Relaxed surfaces of PdMgSe2 (P42/mmc)

Miller indices refer to the conventional cell with roughly a = 3.9 Å, c = 13.1 Å. A slab's termination, or an adsorbate's site, needn't be the most stable one. Unless it was free, the lattice is the bulk crystal's, which may come from another functional.

A (001) slab (4 Mg, 4 Pd and 8 Se atoms), relaxed in r2SCAN:
16
Lattice="5.5728 0 0 0 5.5728 0 0 0 26.7991" pbc="T T F"
Se 4.345 1.558 8.621
Se 1.228 4.015 8.621
Mg 2.786 0 9.625
Pd 0 0 10.232
Pd 2.786 2.786 10.232
Se 4.182 1.396 11.799
Se 1.391 4.177 11.799
Mg 2.786 0 13.406
Mg 0 2.786 13.393
Se 1.396 1.391 15
Se 4.177 4.182 15
Pd 0 0 16.568
Pd 2.786 2.786 16.568
Mg 0 2.786 17.174
Se 1.558 1.228 18.178
Se 4.015 4.345 18.178
